Relaxed surfaces of Ba3SnO (Pm-3m)

Miller indices refer to the conventional cell with roughly a = 5.4 Å. A slab's termination, or an adsorbate's site, needn't be the most stable one. Unless it was free, the lattice is the bulk crystal's, which may come from another functional.

A (110) slab (12 Ba, 4 O and 4 Sn atoms), relaxed in r2SCAN+rVV10 with the first 10 atoms held:
20
Lattice="5.4361 0 0 0 7.6878 0 0 0 29.2536" pbc="T T F"
Sn 0 0 11.744
Ba 0 3.844 11.744
O 2.718 3.844 11.744
Ba 2.718 1.922 13.666
Ba 2.718 5.766 13.666
Ba 0 0 15.588
O 2.718 0 15.588
Sn 0 3.844 15.588
Ba 2.718 1.922 17.51
Ba 2.718 5.766 17.51
Ba 0 0 7.552
O 2.718 0 8.136
Sn 0 3.844 8.186
Ba 2.718 1.93 9.632
Ba 2.718 5.758 9.632
Ba 0 3.844 19.286
Sn 0 0 19.532
O 2.718 3.844 19.65
Ba 2.718 1.921 21.367
Ba 2.718 5.766 21.367

A (210) slab (36 Ba, 12 O and 12 Sn atoms), relaxed in r2SCAN+rVV10 with the first 24 atoms held:
60
Lattice="10.8722 0 0 0 12.1554 0 0 0 30.3865" pbc="T T F"
Ba 2.718 3.647 12.762
Ba 8.154 3.647 12.762
Sn 0 9.724 12.762
Sn 5.436 9.724 12.762
Ba 0 1.216 13.978
O 2.718 1.216 13.978
Ba 5.436 1.216 13.978
O 8.154 1.216 13.978
Ba 2.718 7.293 13.978
Ba 8.154 7.293 13.978
Sn 0 4.862 15.193
Sn 5.436 4.862 15.193
Ba 2.718 10.94 15.193
Ba 8.154 10.94 15.193
Ba 2.718 2.431 16.409
Ba 8.154 2.431 16.409
Ba 0 8.509 16.409
O 2.718 8.509 16.409
Ba 5.436 8.509 16.409
O 8.154 8.509 16.409
Sn 0 0 17.624
Sn 5.436 0 17.624
Ba 2.718 6.078 17.624
Ba 8.154 6.078 17.624
Ba 2.685 1.232 8.245
Sn 10.793 7.323 8.385
Ba 10.443 10.875 8.64
Ba 8.434 4.562 9.052
Ba 2.487 5.006 9.104
Ba 5.662 11.185 9.089
O 2.911 11.224 9.19
O 8.135 10.8 9.398
Ba 2.581 8.77 10.154
Sn 0.141 2.427 10.424
Sn 5.334 2.481 10.358
Ba 8.152 8.448 10.36
Ba 8.29 0.131 11.443
O 8.121 5.905 11.439
O 2.729 6.059 11.423
Ba 5.413 6.006 11.587
Ba 0.005 6.14 11.648
Ba 2.665 12.068 11.636
Ba 5.441 3.585 18.739
Ba 10.849 3.719 18.799
Ba 8.101 9.811 18.75
O 2.685 3.819 18.948
Ba 2.854 9.594 18.943
O 8.165 3.665 18.963
Ba 2.716 1.276 20.027
Sn 10.77 7.243 20.029
Sn 5.577 7.297 19.962
Ba 8.017 0.954 20.232
O 2.699 11.08 20.989
O 8.347 10.656 21.196
Ba 7.923 4.718 21.282
Ba 2.998 5.163 21.335
Ba 0.226 10.694 21.298
Ba 5.007 11.005 21.746
Sn 5.357 2.401 22.001
Ba 8.121 8.492 22.142
